Relaxed structures from a DFT study of interstitial H near the interface of amorphous HfO2 on amorphous In3GaZn2O8

They can include metastable forms and reference structures, such as a clean host or a free molecule. Learned potentials proposed many of the starting structures, and made any amorphous part.

A periodic cell (Ga10HHf40In30O160Zn20, charge +1), relaxed in HSE06:
261
Lattice="11 0 0 0 11 0 0 0 26.6804" pbc="T T T"
O 4.302 5.764 0.301
In 1.707 9.241 0.273
O 5.027 0.025 0.559
Ga 0.836 4.074 0.742
O 3.477 8.283 0.714
O 10.495 5.378 0.893
In 9.639 1.824 0.966
Zn 5.054 1.9 1.115
O 0.413 7.765 1.099
O 7.019 5.312 1.419
Zn 6.903 7.406 1.426
O 7.42 9.655 1.458
O 8.858 7.351 1.551
In 9.605 9.391 1.796
O 0.594 2.588 1.897
O 0.691 10.199 1.898
In 1.879 0.937 1.983
O 1.934 5.057 1.96
In 4.832 9.52 1.994
In 3.659 6.507 2.104
Zn 7.21 0.404 2.295
In 8.892 5.267 2.341
O 3.552 2.148 2.438
Ga 0.733 6.454 2.397
O 9.228 0.401 2.478
O 6.446 2.284 2.506
Zn 5.958 4.134 2.47
O 5.37 7.621 2.744
O 9.169 3.205 2.76
O 3.099 10.403 2.944
Zn 3.025 3.812 3.28
O 2.118 7.356 3.252
O 4.603 5.035 3.44
O 10.486 5.971 3.641
O 5.766 10.708 3.551
In 1.515 9.237 3.707
Zn 4.211 0.849 3.855
O 10.245 9.092 3.88
Zn 7.769 2.433 3.972
In -0.001 3.355 3.997
O 7.888 5.625 4.228
O 0.662 1.273 4.282
In 9.932 0.116 4.521
In 5.753 6.587 4.664
In 9.218 7.383 4.669
O 1.843 3.99 4.755
O 7.262 8.104 4.844
O 8.001 0.678 4.941
In 6.622 9.939 5.329
O 3.459 1.32 5.507
O 9.795 3.671 5.628
O 7.06 3.096 5.676
O 3.817 6.907 5.665
O 1.828 9.281 5.748
Ga 8.084 4.654 5.846
In 1.518 1.114 6.246
In 2.595 5.259 6.217
O 6.316 5.519 6.343
O 4.725 9.708 6.316
O 10.644 0.021 6.517
O 9.882 7.914 6.544
Ga 3.34 8.465 6.518
Ga 4.244 0.402 6.914
Zn 5.502 3.594 6.872
In 7.614 1.428 6.954
Zn 0.298 9.156 6.976
O 7.432 10.362 7.201
O 5.556 1.57 7.392
O 8.814 5.299 7.441
O 3.831 4.262 7.489
O 1.011 5.505 7.473
In 10.571 3.961 7.654
O 2.72 0.276 7.906
O 0.844 2.24 7.908
Ga 9.147 7.029 7.937
O 9.077 2.305 8.06
Zn 6.362 6.051 8.163
O 2.82 8.1 8.252
In 10.299 0.571 8.558
O 7.537 7.546 8.733
O 6.332 4.082 8.799
O 0.469 9.755 8.857
Zn 1.469 6.711 8.968
In 7.03 9.652 9.081
Zn 2.131 1.924 9.347
O 10.411 7.014 9.281
Zn 5.421 1.321 9.407
In 4.304 4.463 9.536
In 2.604 9.78 9.52
O 5.013 10.386 9.562
O 7.289 1.257 9.71
In 8.02 3.359 9.735
O 9.033 10.037 9.727
O 10.035 4.232 9.779
O 5.266 6.416 9.817
O 3.983 2.453 9.878
O 2.657 5.651 10.241
Ga 10.498 8.794 10.252
O 10.426 1.19 10.509
O 2.316 0.442 10.735
O 1.328 8.03 10.706
Ga 9.801 5.899 10.768
In 7.002 7.048 10.971
In 3.77 7.187 11.101
O 6.64 9.063 11.15
In 8.519 0.581 11.231
O 1.65 2.958 11.179
O 8.01 5.266 11.15
O 9.163 7.657 11.316
O 3.569 9.145 11.544
Ga 5.159 10.125 11.518
In 10.611 3.024 11.557
Zn 0.754 0.379 11.834
O 8.518 2.703 11.754
In 3.561 1.915 11.91
O 4.041 4.063 12.098
In 2.032 4.781 12.095
O 10.801 9.683 12.079
O 5.424 0.874 12.209
O 10.874 5.229 12.16
O 5.396 6.754 12.529
In 1.321 8.321 12.778
Zn 8.062 4.214 12.884
O 8.058 10.701 13.006
O 10.836 1.52 13.149
In 9.118 8.797 13.068
Ga 4.974 5.1 13.247
O 2.584 6.59 13.181
O 2.629 1.013 13.561
O 5.209 9.859 13.678
O 6.401 4.103 13.768
O 1.243 3.941 13.948
O 10.698 7.494 13.856
Zn 5.869 8.047 13.964
O 7.73 7.759 14.098
Hf 6.373 0.412 14.181
Zn 3.378 10.369 14.315
O 9.2 4.61 14.408
Hf 10.98 5.586 14.357
Zn 9.801 0.747 14.684
Hf 1.201 2.042 14.665
O 2.232 8.775 14.658
O 4.335 5.307 14.992
O 5.225 1.929 15.069
Hf 3.139 6.994 15.329
O 8.091 0.448 15.37
O 0.504 10.968 15.392
Zn 8.302 6.734 15.56
O 10.455 2.457 15.662
Hf 5.849 3.905 15.73
O 4.895 7.983 15.668
O 1.494 5.914 15.823
O 2.478 2.386 16.221
O 10.015 5.966 16.247
O 5.887 10.79 16.194
O 3.137 10.728 16.282
O 7.501 2.809 16.368
Hf 9.261 3.881 16.419
O 6.972 5.455 16.372
Hf 1.386 9.75 16.657
Hf 4.356 1.229 16.812
O 7.639 7.946 17.066
Hf 5.812 8.947 17.188
Hf 7.795 0.917 17.29
O 4.705 3.384 17.304
O 2.492 7.836 17.269
O 10.8 8.308 17.377
O 0.133 4.131 17.596
Hf 0.647 6.438 17.626
O 9.478 10.698 17.661
Hf 2 3.333 17.885
O 8.631 4.664 18.212
O 5.967 1.293 18.33
O 9.243 2.085 18.255
Hf 7.082 6.032 18.333
Hf 9.044 8.825 18.335
O 5.309 7.412 18.43
O 4.495 9.915 18.533
O 7.225 10.036 18.52
O 1.305 10.687 18.474
O 3.376 1.928 18.674
O 2.188 5.194 18.712
O 0.904 2.147 19.109
Hf 10.489 0.584 19.221
O 5.948 4.827 19.299
Hf 5.254 3.004 19.364
Hf 10.053 3.691 19.423
Hf 3.625 8.165 19.375
O 10.688 5.899 19.499
O 8.35 7.203 19.492
O 1.509 7.752 19.752
O 10.024 9.521 19.993
Hf 5.903 10.704 20.026
Hf 2.507 0.68 20.055
O 6.74 2.532 20.582
Hf 1.524 5.821 20.618
O 4.52 1.054 20.739
O 9.842 1.961 20.709
O 8.719 4.508 20.724
O 3.636 6.618 20.697
O 2.728 9.736 20.746
O 5.081 9.053 20.917
O 0.669 0.222 21.001
O 4.052 3.765 21.001
O 0.512 4.005 21.015
H 3.144 3.399 21.053
Hf 9.298 6.354 21.12
Hf 0.708 9.102 21.185
O 7.331 10.661 21.378
O 2.344 2 21.684
O 0.096 6.998 21.878
Hf 7.512 3.537 22.039
Hf 0.333 2.165 22.072
O 8.049 7.606 22.102
Hf 4.356 5.626 22.329
O 6.345 5.203 22.352
O 2.23 5.636 22.52
Hf 3.894 9.159 22.584
Hf 4.216 2.058 22.722
Hf 8.219 9.531 22.652
O 1.964 8.569 22.811
O 10.234 9.418 22.783
O 4.226 0.032 23.146
O 8.801 5.323 23.072
O 6.199 2.363 23.28
O 8.904 2.61 23.303
O 4.81 7.414 23.271
O 4.037 4.015 23.569
O 0.628 0.682 23.713
O 0.431 3.251 23.812
Hf 7.26 6.593 23.803
Hf 1.324 6.881 23.812
O 7.296 8.648 24.249
O 8.622 10.907 24.245
O 3.247 1.812 24.577
Hf 9.719 4.202 24.561
Hf 7.548 1.694 24.699
Hf 10.524 10.252 24.68
O 10.917 5.916 24.888
O 3.735 9.201 24.853
O 6.138 0.19 24.962
O 5.725 5.788 24.965
O 2.834 6.297 24.965
O 0.599 8.508 25.229
Hf 4.13 0.094 25.327
Hf 1.17 1.897 25.266
O 8.034 3.51 25.494
O 8.4 6.259 25.47
Hf 3.856 4.322 25.56
Hf 4.475 7.398 25.622
Hf 7.317 9.88 26.067
O 10.849 0.571 26.179
O 10.595 3.111 26.196
O 2.16 3.526 26.249
O 9.314 9.151 26.208
Zn 6.746 4.69 26.302
O 5.262 3.181 26.381
Hf 10.022 7.109 26.361
O 2.371 0.299 26.521
O 6.066 8.283 26.519
O 7.966 0.956 26.631

A periodic cell (Ga10HHf40In30O160Zn20, charge -1), relaxed in HSE06:
261
Lattice="11 0 0 0 11 0 0 0 26.6804" pbc="T T T"
O 4.366 5.837 0.321
In 1.738 9.268 0.266
O 5.052 0.089 0.572
O 3.5 8.324 0.728
Ga 0.828 4.107 0.76
In 9.637 1.869 0.944
O 10.527 5.431 0.955
Zn 5.057 1.942 1.136
O 0.445 7.8 1.13
O 7.045 5.356 1.421
Zn 6.923 7.442 1.418
O 7.436 9.699 1.474
O 8.878 7.393 1.589
In 9.618 9.434 1.791
In 1.898 0.967 1.941
O 0.609 2.623 1.926
O 0.699 10.235 1.898
O 1.962 5.095 1.964
In 4.858 9.553 1.968
In 3.669 6.566 2.103
Zn 7.216 0.455 2.27
Zn 5.953 4.171 2.417
In 8.902 5.301 2.353
Ga 0.743 6.475 2.418
O 9.24 0.449 2.48
O 3.555 2.178 2.458
O 6.455 2.323 2.518
O 9.175 3.239 2.766
O 5.389 7.659 2.76
O 3.109 10.432 2.931
Zn 3.027 3.857 3.266
O 2.127 7.381 3.28
O 4.616 5.065 3.426
O 5.767 10.743 3.547
O 10.499 5.994 3.672
In 1.518 9.273 3.684
Zn 4.198 0.865 3.862
O 10.246 9.121 3.883
Zn 7.776 2.457 3.971
In 0.005 3.359 4.002
O 7.891 5.636 4.24
O 0.657 1.287 4.312
In 9.926 0.137 4.518
O 1.846 4.012 4.749
In 5.755 6.589 4.658
In 9.218 7.408 4.654
O 7.994 0.69 4.939
O 7.262 8.108 4.863
In 6.61 9.948 5.307
O 3.45 1.309 5.526
O 9.786 3.658 5.63
O 7.05 3.096 5.681
O 3.811 6.901 5.663
O 1.819 9.309 5.733
Ga 8.076 4.654 5.846
In 2.587 5.259 6.226
In 1.508 1.079 6.26
O 6.303 5.515 6.343
O 4.715 9.698 6.306
O 10.62 0.004 6.522
O 9.877 7.898 6.543
Ga 3.321 8.463 6.495
Ga 4.238 0.384 6.928
In 7.599 1.415 6.946
Zn 5.493 3.581 6.868
Zn 0.29 9.143 6.966
O 7.414 10.35 7.189
O 5.547 1.558 7.4
O 8.799 5.278 7.445
O 3.825 4.249 7.486
O 0.993 5.475 7.475
In 10.552 3.933 7.662
O 2.711 0.244 7.915
O 0.827 2.211 7.913
Ga 9.117 7.014 7.923
O 9.058 2.279 8.058
Zn 6.335 6.024 8.171
O 2.778 8.077 8.212
In 10.271 0.545 8.563
O 7.507 7.524 8.714
O 6.319 4.048 8.798
O 0.446 9.733 8.849
Zn 1.449 6.681 8.969
In 7.007 9.62 9.067
O 10.37 6.979 9.272
Zn 5.415 1.289 9.424
Zn 2.099 1.883 9.363
In 4.291 4.418 9.54
In 2.588 9.732 9.519
O 5.017 10.359 9.548
O 7.283 1.224 9.724
O 9.006 10.004 9.712
In 8 3.316 9.751
O 10.002 4.184 9.78
O 5.248 6.375 9.83
O 3.963 2.409 9.878
O 2.639 5.597 10.216
Ga 10.459 8.76 10.23
O 10.391 1.158 10.515
O 2.286 0.392 10.742
O 1.29 7.988 10.66
Ga 9.754 5.851 10.751
In 6.968 7.009 10.995
In 3.746 7.111 11.144
O 6.643 9.036 11.143
O 1.616 2.904 11.152
O 7.967 5.212 11.159
In 8.498 0.529 11.255
O 9.114 7.605 11.306
O 3.561 9.091 11.456
Ga 5.149 10.073 11.528
In 10.583 2.974 11.61
Zn 0.723 0.327 11.841
O 8.484 2.655 11.771
In 3.538 1.865 11.918
O 10.747 9.63 12.035
O 4.038 4.015 12.092
In 2.012 4.71 12.072
O 10.846 5.186 12.122
O 5.408 0.841 12.2
O 5.384 6.712 12.551
In 1.26 8.246 12.721
Zn 7.992 4.146 12.909
O 8.061 10.66 13.049
O 2.579 6.522 13.073
In 9.079 8.737 13.068
O 10.801 1.447 13.153
Ga 4.93 5.06 13.28
O 2.617 0.98 13.571
O 5.178 9.8 13.607
O 10.649 7.431 13.807
O 1.173 3.843 13.883
O 6.367 4.115 13.852
Zn 5.825 8.005 14.018
O 7.691 7.712 14.117
Hf 6.332 0.374 14.207
Hf 10.918 5.504 14.299
Zn 3.342 10.305 14.286
O 9.186 4.476 14.393
O 2.239 8.718 14.486
Zn 9.754 0.677 14.69
Hf 1.172 1.974 14.716
O 4.266 5.274 15
O 5.239 1.921 15.078
Hf 3.059 6.988 15.289
O 8.028 0.49 15.414
O 0.451 10.888 15.374
Zn 8.238 6.723 15.621
O 10.426 2.381 15.673
O 1.427 5.842 15.689
O 4.839 7.933 15.71
Hf 5.775 3.905 15.813
O 5.778 10.664 16.094
O 2.44 2.357 16.229
O 9.959 5.911 16.181
O 3.063 10.617 16.25
O 7.47 2.862 16.432
Hf 9.291 3.832 16.45
O 6.868 5.485 16.433
Hf 1.298 9.703 16.73
Hf 4.267 1.126 16.751
O 2.269 7.815 17.052
O 7.634 7.965 17.097
Hf 5.793 8.917 17.215
Hf 7.801 0.979 17.337
O 4.511 3.434 17.348
O 10.705 8.279 17.415
Hf 0.596 6.375 17.525
O 0.181 4.118 17.607
O 9.471 10.721 17.707
Hf 2.175 3.361 17.982
O 5.894 1.294 18.199
O 9.279 2.137 18.228
O 8.687 4.713 18.213
Hf 7.083 5.996 18.395
Hf 9.016 8.838 18.407
O 3.349 1.601 18.502
O 5.343 7.374 18.498
O 7.215 10.098 18.524
O 1.252 10.642 18.514
O 2.124 5.376 18.569
O 4.544 9.877 18.569
Hf 10.508 0.61 19.239
O 0.962 2.162 19.154
O 6.1 4.63 19.321
Hf 5.098 2.931 19.382
Hf 10.081 3.737 19.443
O 10.717 5.954 19.51
O 8.332 7.197 19.527
Hf 3.819 8.211 19.62
H 3.219 3.632 19.651
O 1.707 7.82 19.868
O 10.036 9.518 20.047
Hf 5.975 10.889 20.029
Hf 2.49 0.739 20.096
O 6.791 2.105 20.384
Hf 1.605 5.837 20.565
O 4.457 1.117 20.711
O 9.858 1.994 20.688
O 3.785 6.458 20.666
O 8.684 4.493 20.786
O 2.764 9.836 20.861
O 0.645 0.252 21.035
O 0.495 4.066 21.025
O 5.112 9.109 20.994
Hf 9.343 6.35 21.156
Hf 0.762 9.127 21.22
O 4.899 3.657 21.396
O 7.352 10.65 21.397
O 2.334 2.054 21.731
Hf 7.209 3.426 21.791
O 0.172 7.035 21.86
Hf 0.345 2.222 22.05
O 8.093 7.672 22.083
Hf 4.488 5.558 22.337
O 6.526 5.336 22.423
O 2.308 5.671 22.496
Hf 4.157 2.188 22.709
Hf 3.913 9.245 22.679
Hf 8.283 9.561 22.655
O 10.292 9.433 22.828
O 2 8.603 22.877
O 9.039 5.577 23.12
O 4.241 0.128 23.177
O 8.755 2.785 23.197
O 6.183 2.333 23.292
O 4.8 7.454 23.306
O 0.646 0.72 23.733
O 4.01 4.092 23.676
O 0.382 3.273 23.813
Hf 7.378 6.647 23.808
Hf 1.369 6.868 23.785
O 8.68 10.983 24.233
O 7.377 8.697 24.274
Hf 9.69 4.267 24.518
Hf 7.576 1.753 24.64
O 3.231 1.888 24.636
Hf 10.562 10.29 24.697
O 3.78 9.28 24.889
O 6.175 0.224 24.97
O 0.001 5.929 24.956
O 5.805 5.868 24.98
O 2.851 6.343 25.024
Hf 4.166 0.19 25.324
Hf 1.17 1.955 25.265
O 0.618 8.537 25.256
O 8.069 3.517 25.528
O 8.466 6.235 25.528
Hf 3.842 4.386 25.636
Hf 4.526 7.438 25.582
Hf 7.349 9.938 26.073
O 10.872 0.626 26.202
O 10.607 3.176 26.213
O 9.344 9.19 26.231
O 2.164 3.561 26.297
Zn 6.788 4.741 26.288
Hf 10.085 7.137 26.371
O 2.392 0.324 26.538
O 5.272 3.263 26.453
O 6.078 8.354 26.542
O 7.982 0.985 26.63

A periodic cell (Ga10HHf40In30O160Zn20, charge -1), relaxed in HSE06:
261
Lattice="11 0 0 0 11 0 0 0 26.6804" pbc="T T T"
In 1.794 9.205 0.128
O 4.265 5.68 0.295
O 4.937 0.041 0.609
Ga 0.882 4.076 0.707
In 9.622 1.848 0.902
O 10.535 5.385 0.9
O 3.504 8.223 0.868
O 0.526 7.709 0.993
Zn 4.995 1.943 1.06
O 7.015 5.337 1.446
Zn 6.945 7.447 1.443
O 7.39 9.605 1.449
O 8.919 7.37 1.561
In 9.629 9.424 1.738
O 0.725 10.14 1.827
In 1.872 0.915 1.941
O 0.599 2.585 1.882
O 1.946 5.019 1.986
In 4.818 9.513 2.028
Zn 7.178 0.425 2.115
In 3.671 6.466 2.115
In 8.907 5.278 2.307
Ga 0.739 6.437 2.347
O 9.22 0.416 2.443
O 3.538 2.151 2.433
O 6.42 2.295 2.466
Zn 5.953 4.147 2.473
O 9.156 3.212 2.752
O 5.399 7.602 2.782
O 3.085 10.42 2.986
Zn 3.007 3.799 3.284
O 2.1 7.295 3.298
O 4.602 5.013 3.481
O 5.778 10.735 3.539
O 10.499 5.962 3.625
In 1.52 9.2 3.657
Zn 4.21 0.869 3.836
Zn 7.743 2.394 3.922
O 10.257 9.105 3.857
In 10.991 3.369 3.961
O 7.904 5.637 4.227
O 0.641 1.292 4.286
In 9.931 0.12 4.485
In 9.236 7.391 4.631
In 5.771 6.587 4.664
O 1.834 3.961 4.782
O 8.011 0.68 4.944
O 7.282 8.105 4.895
In 6.622 9.951 5.299
O 3.455 1.328 5.506
O 7.061 3.094 5.648
O 9.81 3.679 5.629
O 3.828 6.907 5.692
O 1.82 9.279 5.726
Ga 8.101 4.646 5.823
In 1.507 1.131 6.23
In 2.586 5.268 6.2
O 6.317 5.504 6.343
O 4.721 9.713 6.316
O 10.635 0.026 6.513
O 9.893 7.901 6.531
Ga 3.325 8.475 6.507
Zn 5.5 3.603 6.846
Ga 4.237 0.407 6.905
In 7.61 1.433 6.929
Zn 0.296 9.165 6.957
O 7.408 10.371 7.198
O 5.549 1.582 7.39
O 8.802 5.291 7.442
O 3.822 4.259 7.475
O 1.015 5.498 7.487
In 10.565 3.961 7.651
O 2.717 0.286 7.912
O 0.832 2.235 7.92
Ga 9.135 7.028 7.917
O 9.061 2.299 8.062
Zn 6.361 6.041 8.162
O 2.796 8.11 8.245
In 10.29 0.57 8.556
O 7.524 7.542 8.725
O 6.317 4.079 8.804
O 0.454 9.754 8.861
Zn 1.459 6.715 8.974
In 7.009 9.647 9.071
O 10.383 7.007 9.282
Zn 5.404 1.335 9.401
Zn 2.118 1.92 9.359
In 4.281 4.467 9.514
In 2.597 9.783 9.521
O 5.006 10.403 9.568
O 7.269 1.264 9.729
In 8.007 3.348 9.738
O 9.011 10.03 9.728
O 10.016 4.219 9.788
O 5.245 6.412 9.825
O 3.966 2.462 9.902
O 2.64 5.639 10.25
Ga 10.476 8.787 10.254
O 10.4 1.182 10.519
O 1.288 8.02 10.718
O 2.295 0.439 10.755
Ga 9.771 5.888 10.765
In 6.974 7.036 10.979
In 3.751 7.165 11.145
O 6.618 9.056 11.144
In 8.493 0.566 11.239
O 1.625 2.955 11.192
O 7.981 5.25 11.159
O 9.128 7.644 11.32
O 3.558 9.14 11.508
Ga 5.144 10.127 11.526
In 10.588 3.01 11.589
Zn 0.726 0.366 11.846
O 8.496 2.689 11.77
In 3.538 1.915 11.94
In 2.007 4.772 12.117
O 10.763 9.673 12.091
O 5.402 0.875 12.232
O 4.009 4.051 12.157
O 10.844 5.221 12.162
O 5.387 6.744 12.554
In 1.28 8.296 12.792
Zn 7.996 4.187 12.897
O 8.017 10.683 13.009
O 2.599 6.593 13.143
In 9.073 8.775 13.08
O 10.835 1.506 13.172
Ga 4.926 5.109 13.304
O 2.625 1.036 13.617
O 5.177 9.856 13.675
O 6.363 4.134 13.835
O 10.645 7.473 13.847
O 1.187 3.929 13.967
Zn 5.834 8.048 14.001
O 7.695 7.732 14.127
Hf 6.344 0.396 14.22
Hf 10.903 5.557 14.35
O 9.15 4.548 14.412
Zn 3.349 10.37 14.368
O 2.216 8.77 14.638
Zn 9.794 0.713 14.692
Hf 1.183 2.032 14.736
O 4.282 5.309 15.045
O 5.185 1.927 15.112
O 8.089 0.368 15.384
Hf 3.106 7.025 15.38
O 0.513 10.979 15.415
Zn 8.188 6.702 15.622
O 10.398 2.416 15.677
O 4.873 8.003 15.696
Hf 5.794 3.897 15.798
O 1.394 5.988 15.763
O 5.846 10.751 16.195
O 2.434 2.441 16.304
O 7.471 2.763 16.344
O 9.912 5.891 16.258
O 3.119 10.711 16.341
Hf 9.213 3.831 16.448
O 6.904 5.418 16.477
Hf 1.334 9.735 16.729
Hf 4.344 1.201 16.851
O 7.62 7.903 17.12
Hf 7.812 0.876 17.3
O 2.495 7.891 17.261
O 10.771 8.254 17.347
Hf 5.821 8.929 17.268
O 4.708 3.45 17.446
O 0.073 4.048 17.642
Hf 0.507 6.332 17.599
O 9.512 10.645 17.721
Hf 1.995 3.299 18.027
O 5.948 1.318 18.298
O 9.188 2.007 18.332
O 8.532 4.562 18.263
O 5.266 7.266 18.376
Hf 9.053 8.77 18.373
O 2.078 5.31 18.482
Hf 7.008 5.956 18.474
O 7.233 10.059 18.485
O 1.319 10.599 18.527
O 3.37 1.808 18.656
O 4.59 9.791 18.678
O 0.874 2.045 19.158
Hf 3.577 8.118 19.272
Hf 10.413 0.465 19.4
Hf 5.099 2.958 19.501
Hf 9.962 3.617 19.486
O 10.64 5.836 19.52
O 8.3 7.128 19.506
O 5.964 4.791 19.71
O 1.659 7.582 19.889
O 10.222 9.267 19.933
Hf 2.546 0.587 20.079
Hf 6.366 0.092 20.151
O 3.385 4.283 20.313
O 6.835 2.189 20.46
Hf 1.525 5.554 20.54
O 4.553 1.121 20.748
O 2.942 9.666 20.693
O 9.881 1.93 20.792
O 8.67 4.46 20.812
O 8.207 10.82 20.853
O 0.722 0.091 21.04
O 0.445 3.946 21.04
O 4.288 7.32 21.004
Hf 9.283 6.341 21.227
Hf 0.811 8.972 21.252
H 5.174 3.387 21.491
O 2.361 1.926 21.671
Hf 4.427 5.287 21.744
O 5.997 9.766 21.669
O 0.129 6.93 21.924
Hf 7.29 3.477 21.956
O 7.985 7.651 22.043
Hf 0.4 2.094 22.094
O 2.472 5.841 22.293
O 6.367 5.256 22.418
Hf 4.186 9.012 22.468
Hf 8.089 9.601 22.473
Hf 4.15 1.971 22.729
O 10.165 9.406 22.716
O 2.109 8.555 22.826
O 8.844 5.49 23.111
O 4.065 10.922 23.217
O 6.145 2.209 23.271
O 8.666 2.78 23.317
O 3.998 4.007 23.358
O 5.128 7.711 23.649
O 0.634 0.659 23.712
Hf 1.412 6.871 23.738
O 0.334 3.219 23.779
Hf 7.189 6.671 23.846
O 8.568 0.014 24.135
O 7.571 8.662 24.291
O 3.241 1.858 24.599
Hf 9.641 4.256 24.556
Hf 10.44 10.238 24.591
Hf 7.467 1.712 24.746
O 10.981 5.896 24.864
O 2.884 6.236 24.895
O 6.088 0.111 24.993
O 5.73 5.696 25.007
O 0.545 8.482 25.131
O 3.467 9.189 25.218
Hf 4.069 0.075 25.337
Hf 1.137 1.905 25.277
Hf 3.909 4.298 25.395
O 8.428 6.172 25.515
O 8.104 3.436 25.668
Hf 4.459 7.365 25.674
Hf 7.326 9.823 26.021
O 10.761 0.592 26.116
O 5.31 3.103 26.244
O 10.63 3.144 26.193
O 2.185 3.568 26.183
O 9.352 9.18 26.229
Zn 6.778 4.688 26.322
Hf 10.083 7.107 26.295
O 2.301 0.398 26.526
O 6.112 8.218 26.469
O 7.911 0.895 26.672
